Relaxed point defects in Al2O3 (R-3c)

Each is one defect in a periodic cell, named by the atoms that it adds and removes. Nearby atoms may have rearranged, and its site needn't be the most stable one. Unless it was free, the lattice is the bulk crystal's, which may come from another functional.

Ni in place of one Al atom (Al31NiO48, charge -3), loosely relaxed in r2SCAN:
80
Lattice="-4.7591 -8.2431 0 -9.5183 0 0 -4.7591 -2.7477 -8.6635" pbc="T T T"
Al -14.237 -8.232 -8.406
Al -7.162 -4.169 -8.419
Al -11.896 -4.117 -8.383
Al -9.536 -8.347 -8.349
Ni -4.878 -2.427 -7.652
O -13.402 -9.599 -7.575
O -8.304 -9.425 -7.578
O -15.816 -8.303 -7.571
O -11.233 -8.308 -7.572
O -13.539 -6.787 -7.573
O -8.787 -6.777 -7.562
O -10.968 -5.518 -7.559
O -6.225 -5.507 -7.572
O -13.476 -4.389 -7.613
O -8.817 -4.269 -7.569
O -11.113 -2.66 -7.562
O -6.705 -2.691 -7.582
Al -11.936 -6.864 -6.708
Al -7.104 -6.901 -6.725
Al -9.481 -2.739 -6.72
Al -14.276 -5.358 -6.257
Al -16.682 -9.691 -6.21
Al -11.783 -9.665 -6.249
Al -9.512 -5.51 -6.249
O -14.99 -9.732 -5.382
O -12.617 -8.144 -5.386
O -7.837 -8.126 -5.383
O -15.176 -6.852 -5.392
O -10.431 -6.863 -5.387
O -12.613 -5.613 -5.389
O -7.871 -5.615 -5.402
O -10.226 -4.028 -5.388
O -8.066 -2.749 -5.381
O -10.301 -9.639 -5.264
O -5.524 -4.085 -5.295
O -12.702 -2.743 -5.278
Al -7.13 -4.126 -4.551
Al -14.264 -8.237 -4.538
Al -9.498 -8.239 -4.543
Al -11.882 -4.127 -4.541
Al -4.748 -2.749 -4.29
Al -11.894 -6.884 -4.076
Al -7.112 -6.871 -4.087
Al -9.504 -2.74 -4.074
O -6.208 -8.258 -3.246
O -10.969 -8.212 -3.187
O -13.534 -6.981 -3.232
O -8.775 -6.973 -3.246
O -11.149 -5.395 -3.239
O -6.435 -5.387 -3.228
O -8.598 -4.13 -3.239
O -3.821 -4.125 -3.232
O -11.125 -2.879 -3.194
O -6.403 -2.865 -3.23
O -8.777 -1.261 -3.217
O -4.022 -1.264 -3.232
Al -9.504 -5.501 -2.388
Al -4.755 -5.479 -2.408
Al -7.118 -1.39 -2.397
Al -2.378 -1.383 -2.415
Al -9.516 -8.271 -1.924
Al -11.898 -4.125 -1.918
Al -7.115 -4.129 -1.925
Al -14.268 -8.231 -1.79
O -5.578 -6.691 -1.214
O -12.551 -8.356 -1.084
O -7.879 -8.372 -1.115
O -10.216 -6.762 -1.086
O -12.802 -5.503 -1.109
O -8.06 -5.498 -1.081
O -10.234 -4.24 -1.081
O -5.483 -4.241 -1.065
O -7.853 -2.659 -1.106
O -3.12 -2.66 -1.062
O -10.461 -1.43 -1.097
O -5.662 -1.397 -1.062
Al -7.149 -6.899 -0.211
Al -11.832 -6.832 -0.218
Al -9.484 -2.762 -0.209
Al -4.77 -2.787 -0.216

Ni in place of one Al atom (Al31NiO48, charge -2, atomic moments summing to 1 μB), loosely relaxed in r2SCAN:
80
Lattice="-4.7591 -8.2431 0 -9.5183 0 0 -4.7591 -2.7477 -8.6635" pbc="T T T"
Al -14.272 -8.238 -8.42
Al -9.51 -8.244 -8.415
Al -11.894 -4.122 -8.415
Al -7.151 -4.127 -8.415
O -13.411 -9.592 -7.583
O -8.445 -9.427 -7.624
O -11.163 -8.353 -7.58
O -15.871 -8.319 -7.58
O -13.539 -6.801 -7.585
O -8.778 -6.738 -7.581
O -10.967 -5.514 -7.582
O -6.221 -5.495 -7.581
O -13.474 -4.398 -7.633
O -8.818 -4.238 -7.581
O -11.16 -2.641 -7.582
O -6.654 -2.627 -7.619
Ni -4.758 -2.733 -7.037
Al -11.915 -6.882 -6.738
Al -7.116 -6.881 -6.736
Al -9.516 -2.728 -6.734
Al -16.717 -9.66 -6.256
Al -11.846 -9.66 -6.263
Al -9.518 -5.499 -6.259
Al -14.274 -5.41 -6.261
O -15.007 -9.73 -5.406
O -12.622 -8.142 -5.41
O -7.857 -8.122 -5.404
O -15.189 -6.862 -5.41
O -10.436 -6.869 -5.41
O -12.614 -5.619 -5.406
O -7.875 -5.613 -5.407
O -10.237 -4.02 -5.404
O -8.074 -2.754 -5.398
O -10.291 -9.671 -5.344
O -5.518 -4.115 -5.283
O -12.703 -2.728 -5.276
Al -14.276 -8.243 -4.585
Al -9.515 -8.248 -4.57
Al -11.887 -4.129 -4.552
Al -7.141 -4.129 -4.556
Al -4.751 -2.757 -4.248
Al -11.9 -6.875 -4.096
Al -7.13 -6.873 -4.095
Al -9.517 -2.744 -4.091
O -8.794 -6.976 -3.261
O -11.154 -5.388 -3.254
O -8.598 -4.132 -3.253
O -10.989 -8.224 -3.217
O -6.213 -8.247 -3.245
O -13.547 -6.983 -3.245
O -6.427 -5.417 -3.199
O -3.824 -4.12 -3.236
O -11.127 -2.861 -3.196
O -6.404 -2.868 -3.244
O -8.788 -1.258 -3.244
O -4.042 -1.26 -3.247
Al -9.513 -5.499 -2.402
Al -4.745 -5.487 -2.409
Al -7.133 -1.392 -2.411
Al -2.397 -1.372 -2.413
Al -9.533 -8.253 -1.941
Al -14.277 -8.242 -1.899
Al -11.893 -4.107 -1.934
Al -7.122 -4.13 -1.935
O -12.619 -8.354 -1.074
O -7.894 -8.356 -1.128
O -10.244 -6.757 -1.092
O -5.489 -6.756 -1.072
O -12.8 -5.478 -1.126
O -8.057 -5.501 -1.089
O -10.237 -4.233 -1.091
O -5.481 -4.237 -1.074
O -7.858 -2.658 -1.124
O -3.113 -2.635 -1.078
O -10.446 -1.373 -1.072
O -5.683 -1.38 -1.077
Al -7.167 -6.891 -0.23
Al -11.887 -6.835 -0.232
Al -9.494 -2.759 -0.235
Al -4.76 -2.75 -0.234

Ni in place of one Al atom (Al75NiO114, charge -1, atomic moments summing to 2 μB), relaxed in r2SCAN:
190
Lattice="7.1387 9.6169 4.3317 11.8978 -1.3738 -4.3317 -4.7591 10.9908 -4.3317" pbc="T T T"
O 7.911 8.018 -7.612
O 5.367 9.746 -7.612
O 8.136 11.086 -7.612
Ni 7.138 9.617 -6.755
Al 7.142 6.9 -6.261
Al 4.784 10.972 -6.261
Al 9.489 10.978 -6.261
O 8.792 4.226 -5.409
O 6.216 5.494 -5.416
O 10.979 5.491 -5.413
O 4.021 6.754 -5.406
O 8.796 6.751 -5.408
O 11.176 8.349 -5.406
O 1.645 8.353 -5.412
O 3.827 9.614 -5.408
O 1.642 10.88 -5.409
O 11.169 10.88 -5.416
O 4.029 12.477 -5.416
O 8.791 12.486 -5.408
O 6.217 13.748 -5.406
O 10.98 13.745 -5.409
O 8.791 15.006 -5.412
O 6.394 8.296 -5.34
O 8.655 9.633 -5.34
O 6.366 10.922 -5.34
Al 7.138 4.127 -4.574
Al 11.898 4.121 -4.569
Al -0.001 8.242 -4.569
Al 4.754 8.24 -4.561
Al 9.523 8.24 -4.561
Al 2.384 12.362 -4.574
Al 7.138 12.37 -4.561
Al 11.893 12.362 -4.574
Al 9.518 16.487 -4.569
Al 11.901 1.375 -4.084
Al 4.761 5.496 -4.091
Al 9.516 5.495 -4.091
Al -2.381 9.613 -4.084
Al 2.38 9.618 -4.091
Al 7.138 9.617 -4.139
Al 11.895 9.619 -4.091
Al 4.758 13.736 -4.091
Al 9.518 13.737 -4.091
Al 11.894 17.863 -4.084
O 8.026 0.022 -3.243
O 10.248 1.269 -3.247
O 7.866 2.865 -3.247
O 12.629 2.874 -3.25
O 5.68 4.121 -3.248
O 10.438 4.124 -3.245
O 3.108 5.384 -3.248
O 7.865 5.386 -3.245
O 12.627 5.39 -3.248
O 0.733 6.977 -3.248
O 5.474 6.968 -3.223
O 10.25 6.976 -3.243
O -1.447 8.233 -3.249
O 3.295 8.243 -3.243
O 8.066 8.244 -3.233
O 12.819 8.243 -3.248
O 0.731 9.506 -3.245
O 5.485 9.5 -3.233
O 10.264 9.5 -3.223
O -1.646 11.097 -3.247
O 3.111 11.102 -3.245
O 7.863 11.107 -3.233
O 12.627 11.102 -3.248
O 0.927 12.363 -3.247
O 5.676 12.382 -3.223
O 10.438 12.362 -3.245
O -1.615 13.645 -3.243
O 3.108 13.628 -3.248
O 7.87 13.632 -3.243
O 12.622 13.623 -3.247
O 5.487 15.223 -3.248
O 10.246 15.221 -3.246
O 15.004 15.183 -3.243
O 8.054 16.484 -3.248
O 12.813 16.484 -3.247
O 10.232 17.744 -3.249
Al 4.758 2.749 -2.403
Al 9.518 2.742 -2.403
Al 14.281 2.742 -2.406
Al -2.387 6.868 -2.406
Al 2.381 6.869 -2.403
Al 7.137 6.876 -2.406
Al 11.897 6.871 -2.403
Al -0.006 10.993 -2.403
Al 4.765 10.988 -2.406
Al 9.513 10.986 -2.406
Al 14.276 10.989 -2.403
Al 2.381 15.112 -2.403
Al 7.137 15.111 -2.403
Al 11.902 15.115 -2.403
Al 9.521 19.24 -2.406
Al 4.755 0.002 -1.922
Al 2.383 4.128 -1.929
Al 7.138 4.124 -1.925
Al 11.899 4.122 -1.925
Al -0.001 8.241 -1.925
Al 4.761 8.246 -1.921
Al 9.514 8.244 -1.921
Al 14.269 8.243 -1.928
Al 2.381 12.363 -1.925
Al 7.139 12.36 -1.921
Al 11.895 12.363 -1.925
Al 16.656 12.36 -1.922
Al 0.004 16.488 -1.922
Al 4.762 16.479 -1.928
Al 9.517 16.488 -1.925
O 4.029 1.489 -1.081
O 6.219 2.748 -1.082
O 1.464 2.764 -1.104
O -0.73 4.013 -1.081
O 4.035 4.016 -1.086
O 8.788 4.012 -1.082
O 1.651 5.611 -1.082
O 6.412 5.607 -1.077
O 11.17 5.607 -1.082
O 15.925 5.605 -1.081
O 3.836 6.872 -1.077
O 8.597 6.867 -1.077
O 13.351 6.868 -1.082
O 1.649 8.131 -1.082
O 6.409 8.13 -1.072
O 11.167 8.13 -1.077
O 15.909 8.13 -1.104
O 4.028 9.728 -1.077
O 8.79 9.729 -1.072
O 13.54 9.73 -1.086
O 1.46 10.991 -1.082
O 6.215 10.991 -1.072
O 10.974 10.992 -1.077
O 15.731 10.988 -1.081
O 4.029 12.251 -1.077
O 8.79 12.255 -1.077
O 13.546 12.256 -1.081
O 1.649 13.847 -1.081
O 6.412 13.849 -1.077
O 11.167 13.847 -1.082
O 3.839 15.104 -1.086
O 8.595 15.113 -1.082
O 1.654 16.373 -1.081
O 6.412 16.372 -1.082
O 4.04 17.957 -1.104
O 6.219 19.232 -1.082
Al 2.375 1.389 -0.233
Al 4.76 5.498 -0.237
Al 9.519 5.495 -0.24
Al 2.378 9.616 -0.24
Al 7.138 9.617 -0.233
Al 11.894 9.617 -0.237
Al 16.645 9.606 -0.234
Al 4.76 13.736 -0.237
Al 9.517 13.74 -0.24
Al 2.394 17.855 -0.234
Al 4.768 2.75 0.243
Al 2.38 6.868 0.243
Al 7.141 6.869 0.245
Al 11.897 6.871 0.243
Al 4.757 10.988 0.245
Al 9.516 10.993 0.245
Al 14.27 10.998 0.244
Al 2.376 15.103 0.243
Al 7.137 15.111 0.243
O 5.494 4.237 1.083
O 3.303 5.497 1.087
O 8.062 5.491 1.081
O 5.488 6.761 1.086
O 10.25 6.756 1.08
O 3.105 8.352 1.08
O 7.866 8.355 1.087
O 12.624 8.356 1.087
O 5.682 9.618 1.087
O 10.437 9.616 1.087
O 3.103 10.88 1.081
O 7.867 10.878 1.088
O 12.619 10.883 1.083
O 5.49 12.474 1.086
O 10.25 12.48 1.081
O 3.301 13.73 1.083
O 8.06 13.742 1.08
O 5.487 14.998 1.087
Al 4.755 8.247 1.931
Al 9.516 8.238 1.931
Al 7.143 12.365 1.931
Al 7.138 9.617 2.426
O 6.212 8.24 3.252
O 8.793 9.503 3.252
O 6.409 11.107 3.252

Ni in place of one Al atom (Al75NiO114, charge +1), relaxed in r2SCAN:
190
Lattice="7.1387 9.6169 4.3317 11.8978 -1.3738 -4.3317 -4.7591 10.9908 -4.3317" pbc="T T T"
O 7.878 8.139 -7.547
O 5.489 9.715 -7.547
O 8.048 10.997 -7.547
Ni 7.138 9.617 -6.641
Al 7.146 6.847 -6.271
Al 4.735 10.995 -6.271
Al 9.534 11.008 -6.271
O 8.789 4.235 -5.419
O 6.22 5.499 -5.418
O 10.975 5.496 -5.413
O 4.033 6.764 -5.415
O 8.785 6.759 -5.414
O 1.651 8.355 -5.413
O 6.428 8.353 -5.406
O 11.162 8.353 -5.415
O 3.84 9.619 -5.414
O 8.588 9.633 -5.406
O 1.652 10.878 -5.419
O 6.399 10.863 -5.406
O 11.164 10.88 -5.418
O 4.032 12.471 -5.418
O 8.79 12.471 -5.414
O 6.221 13.732 -5.415
O 10.974 13.737 -5.419
O 8.789 14.999 -5.413
Al 7.14 4.12 -4.572
Al 11.9 4.123 -4.574
Al 0 8.24 -4.574
Al 4.721 8.249 -4.56
Al 9.532 8.207 -4.559
Al 2.377 12.364 -4.572
Al 7.162 12.394 -4.56
Al 11.899 12.366 -4.572
Al 9.516 16.487 -4.574
Al 11.881 1.383 -4.096
Al 4.76 5.493 -4.093
Al 9.517 5.483 -4.089
Al -2.363 9.626 -4.097
Al 2.37 9.623 -4.089
Al 11.899 9.619 -4.093
Al 4.757 13.738 -4.093
Al 9.529 13.743 -4.089
Al 11.898 17.841 -4.096
Al 7.139 9.616 -4.026
O 8.071 -0.014 -3.256
O 5.682 4.123 -3.251
O 3.112 5.385 -3.25
O 5.497 6.993 -3.267
O 8.061 8.237 -3.25
O 12.816 8.245 -3.25
O 5.483 9.507 -3.25
O 10.232 9.506 -3.268
O 7.872 11.104 -3.25
O 12.625 11.102 -3.251
O 5.687 12.35 -3.267
O -1.668 13.624 -3.256
O 3.109 13.625 -3.251
O 5.488 15.219 -3.25
O 15.013 15.24 -3.256
O 10.243 1.253 -3.247
O 7.87 2.855 -3.249
O 12.624 2.853 -3.249
O 10.441 4.117 -3.25
O 7.869 5.381 -3.247
O 12.626 5.382 -3.248
O 0.727 6.981 -3.248
O 10.245 6.975 -3.247
O -1.462 8.247 -3.249
O 3.298 8.247 -3.247
O 0.725 9.506 -3.25
O -1.656 11.11 -3.247
O 3.105 11.102 -3.247
O 0.917 12.364 -3.249
O 10.442 12.367 -3.247
O 7.873 13.627 -3.247
O 12.629 13.631 -3.249
O 10.25 15.226 -3.25
O 8.062 16.487 -3.248
O 12.829 16.487 -3.247
O 10.253 17.749 -3.249
Al 4.762 2.748 -2.41
Al 9.518 2.75 -2.406
Al 14.273 2.756 -2.407
Al -2.37 6.868 -2.407
Al 2.377 6.866 -2.406
Al 7.14 6.861 -2.4
Al 11.902 6.869 -2.406
Al 0.002 10.99 -2.406
Al 4.752 10.993 -2.4
Al 9.524 10.995 -2.4
Al 14.275 10.993 -2.41
Al 2.378 15.109 -2.41
Al 7.137 15.115 -2.406
Al 11.896 15.11 -2.406
Al 9.513 19.226 -2.407
Al 4.762 0 -1.931
Al 2.381 4.121 -1.923
Al 7.137 4.119 -1.924
Al 11.897 4.123 -1.926
Al 0.001 8.242 -1.927
Al 4.757 8.245 -1.915
Al 9.517 8.24 -1.915
Al 14.277 8.244 -1.923
Al 2.377 12.367 -1.924
Al 7.141 12.365 -1.915
Al 11.901 12.365 -1.924
Al 16.655 12.367 -1.931
Al -0.001 16.483 -1.931
Al 4.759 16.485 -1.923
Al 9.517 16.485 -1.926
O 4.034 1.483 -1.085
O 1.454 2.739 -1.073
O 6.218 2.746 -1.084
O -0.732 4.008 -1.082
O 4.03 4.007 -1.082
O 8.79 4.008 -1.084
O 1.65 5.605 -1.083
O 6.409 5.608 -1.086
O 11.169 5.607 -1.083
O 15.93 5.605 -1.082
O 3.839 6.869 -1.086
O 8.595 6.867 -1.081
O 13.356 6.869 -1.083
O 1.651 8.131 -1.083
O 6.411 8.131 -1.085
O 11.167 8.133 -1.086
O 15.937 8.132 -1.072
O 4.029 9.73 -1.081
O 8.789 9.729 -1.085
O 13.551 9.729 -1.082
O 1.455 10.991 -1.084
O 6.216 10.989 -1.085
O 10.975 10.988 -1.086
O 15.735 10.994 -1.086
O 4.032 12.253 -1.086
O 8.791 12.253 -1.081
O 13.549 12.255 -1.084
O 1.648 13.849 -1.084
O 6.409 13.848 -1.086
O 11.17 13.852 -1.084
O 3.835 15.114 -1.082
O 8.596 15.112 -1.084
O 1.647 16.372 -1.086
O 6.409 16.375 -1.082
O 4.025 17.979 -1.072
O 6.217 19.236 -1.082
Al 2.394 1.367 -0.264
Al 16.656 9.633 -0.264
Al 2.366 17.851 -0.265
Al 4.758 5.494 -0.243
Al 9.519 5.493 -0.24
Al 2.378 9.617 -0.24
Al 7.139 9.617 -0.239
Al 11.899 9.616 -0.243
Al 4.759 13.74 -0.243
Al 9.52 13.739 -0.24
Al 4.761 2.749 0.237
Al 2.379 6.87 0.241
Al 7.139 6.868 0.244
Al 11.896 6.868 0.241
Al 4.758 10.99 0.244
Al 9.519 10.992 0.244
Al 14.275 10.992 0.237
Al 2.379 15.11 0.237
Al 7.14 15.111 0.241
O 5.485 4.231 1.081
O 3.301 5.495 1.083
O 8.061 5.495 1.085
O 5.488 6.758 1.083
O 10.246 6.756 1.086
O 3.108 8.356 1.086
O 7.866 8.356 1.086
O 12.626 8.353 1.083
O 5.683 9.617 1.087
O 10.439 9.617 1.083
O 3.108 10.879 1.085
O 7.867 10.877 1.087
O 12.63 10.877 1.081
O 5.488 12.475 1.083
O 10.248 12.476 1.085
O 3.301 13.742 1.081
O 8.062 13.738 1.086
O 5.488 15.001 1.082
Al 4.759 8.242 1.921
Al 9.519 8.243 1.921
Al 7.138 12.365 1.921
Al 7.139 9.617 2.409
O 6.218 8.243 3.257
O 8.788 9.506 3.257
O 6.41 11.101 3.257

Ni in place of one Al atom (Al75NiO114, atomic moments summing to 1 μB), relaxed in r2SCAN:
190
Lattice="7.1387 9.6169 4.3317 11.8978 -1.3738 -4.3317 -4.7591 10.9908 -4.3317" pbc="T T T"
O 7.873 8.124 -7.563
O 5.438 9.726 -7.585
O 8.123 11.07 -7.603
Ni 7.14 9.62 -6.687
Al 4.75 10.975 -6.279
Al 9.513 10.997 -6.279
Al 7.13 6.877 -6.241
O 8.788 4.234 -5.415
O 6.213 5.489 -5.413
O 10.975 5.496 -5.414
O 4.023 6.752 -5.409
O 8.79 6.755 -5.409
O 1.647 8.353 -5.414
O 11.17 8.352 -5.411
O 3.834 9.612 -5.411
O 8.618 9.623 -5.385
O 1.65 10.879 -5.415
O 6.405 10.862 -5.422
O 11.167 10.88 -5.417
O 4.036 12.465 -5.419
O 8.795 12.479 -5.414
O 6.224 13.731 -5.416
O 10.979 13.742 -5.412
O 8.79 15.002 -5.414
O 6.399 8.293 -5.329
Al 7.137 4.12 -4.572
Al 11.899 4.124 -4.573
Al -0.003 8.244 -4.571
Al 4.74 8.233 -4.555
Al 9.528 8.225 -4.562
Al 2.384 12.361 -4.573
Al 7.16 12.37 -4.57
Al 11.897 12.363 -4.575
Al 9.516 16.486 -4.572
Al 11.904 1.38 -4.092
Al 4.757 5.49 -4.087
Al 9.518 5.489 -4.087
Al -2.373 9.635 -4.09
Al 2.376 9.618 -4.09
Al 7.135 9.588 -4.08
Al 11.896 9.618 -4.093
Al 4.762 13.734 -4.096
Al 9.524 13.74 -4.092
Al 11.892 17.854 -4.09
O 8.053 -0.001 -3.252
O 10.249 1.258 -3.25
O 7.869 2.856 -3.25
O 12.63 2.872 -3.252
O 7.864 11.095 -3.254
O 12.626 11.102 -3.25
O 5.685 12.351 -3.264
O 3.114 13.626 -3.25
O 5.683 4.119 -3.248
O 10.44 4.119 -3.248
O 3.105 5.385 -3.249
O 7.866 5.381 -3.247
O 12.627 5.388 -3.248
O 0.726 6.982 -3.248
O 5.476 6.969 -3.227
O 10.25 6.975 -3.245
O -1.46 8.25 -3.248
O 3.296 8.244 -3.243
O 8.068 8.234 -3.234
O 12.818 8.245 -3.248
O 0.727 9.507 -3.248
O 5.484 9.504 -3.237
O 10.247 9.502 -3.248
O -1.644 11.107 -3.248
O 3.109 11.1 -3.247
O 0.927 12.365 -3.25
O 10.439 12.364 -3.249
O -1.624 13.645 -3.249
O 7.87 13.624 -3.248
O 12.627 13.628 -3.249
O 5.488 15.219 -3.249
O 10.247 15.223 -3.248
O 15.005 15.234 -3.247
O 8.057 16.484 -3.248
O 12.818 16.489 -3.242
O 10.24 17.745 -3.249
Al 4.759 2.748 -2.408
Al 9.521 2.741 -2.408
Al 14.281 2.75 -2.41
Al -2.381 6.875 -2.405
Al 2.377 6.869 -2.403
Al 7.136 6.863 -2.399
Al 11.9 6.869 -2.404
Al 0 10.995 -2.405
Al 4.758 10.987 -2.403
Al 9.517 10.988 -2.408
Al 14.276 10.992 -2.407
Al 2.381 15.111 -2.406
Al 7.137 15.111 -2.406
Al 11.896 15.111 -2.402
Al 9.514 19.23 -2.406
Al 4.759 0.002 -1.925
Al 2.382 4.127 -1.931
Al 7.141 4.118 -1.924
Al 11.9 4.121 -1.928
Al 0 8.244 -1.925
Al 4.758 8.241 -1.915
Al 9.516 8.239 -1.918
Al 14.276 8.244 -1.925
Al 2.38 12.365 -1.927
Al 7.138 12.36 -1.925
Al 11.896 12.364 -1.926
Al 16.658 12.367 -1.925
Al 0 16.487 -1.926
Al 4.757 16.489 -1.921
Al 9.515 16.485 -1.925
O 4.033 1.489 -1.085
O 6.221 2.745 -1.082
O 1.462 2.762 -1.101
O -0.729 4.014 -1.084
O 4.035 4.014 -1.087
O 8.793 4.005 -1.083
O 1.651 5.61 -1.084
O 6.414 5.604 -1.078
O 11.169 5.604 -1.081
O 15.928 5.607 -1.081
O 3.835 6.87 -1.077
O 8.598 6.865 -1.076
O 13.355 6.87 -1.082
O 1.65 8.134 -1.082
O 6.411 8.131 -1.077
O 11.167 8.13 -1.081
O 15.926 8.133 -1.087
O 4.029 9.729 -1.078
O 8.788 9.727 -1.082
O 13.547 9.728 -1.084
O 1.458 10.992 -1.082
O 6.216 10.99 -1.082
O 10.975 10.988 -1.085
O 15.735 10.992 -1.084
O 4.032 12.254 -1.085
O 8.788 12.251 -1.086
O 13.547 12.252 -1.084
O 1.652 13.85 -1.084
O 6.406 13.847 -1.088
O 11.167 13.847 -1.083
O 3.836 15.114 -1.081
O 8.593 15.111 -1.085
O 1.649 16.375 -1.08
O 6.407 16.375 -1.082
O 4.025 17.977 -1.074
O 6.217 19.236 -1.082
Al 16.662 9.62 -0.252
Al 2.38 1.392 -0.246
Al 4.761 5.496 -0.24
Al 9.519 5.491 -0.237
Al 2.378 9.618 -0.238
Al 7.139 9.617 -0.235
Al 11.897 9.617 -0.24
Al 4.758 13.74 -0.24
Al 9.516 13.738 -0.243
Al 2.369 17.859 -0.242
Al 4.769 2.751 0.24
Al 2.38 6.871 0.242
Al 7.141 6.869 0.246
Al 11.896 6.868 0.243
Al 4.759 10.991 0.243
Al 9.518 10.991 0.24
Al 14.274 10.991 0.239
Al 2.378 15.114 0.242
Al 7.137 15.114 0.239
O 5.494 4.237 1.083
O 3.304 5.499 1.084
O 8.062 5.495 1.088
O 5.489 6.76 1.086
O 10.246 6.757 1.088
O 3.108 8.356 1.085
O 7.868 8.355 1.088
O 12.624 8.353 1.084
O 5.682 9.619 1.086
O 10.439 9.618 1.084
O 3.108 10.882 1.083
O 7.869 10.88 1.083
O 12.626 10.879 1.082
O 5.488 12.478 1.083
O 10.248 12.477 1.078
O 3.301 13.741 1.083
O 8.058 13.742 1.076
O 5.486 15.004 1.082
Al 4.759 8.246 1.927
Al 9.517 8.246 1.929
Al 7.142 12.368 1.923
Al 7.14 9.619 2.414
O 6.415 11.105 3.249
O 6.216 8.245 3.255
O 8.791 9.509 3.253
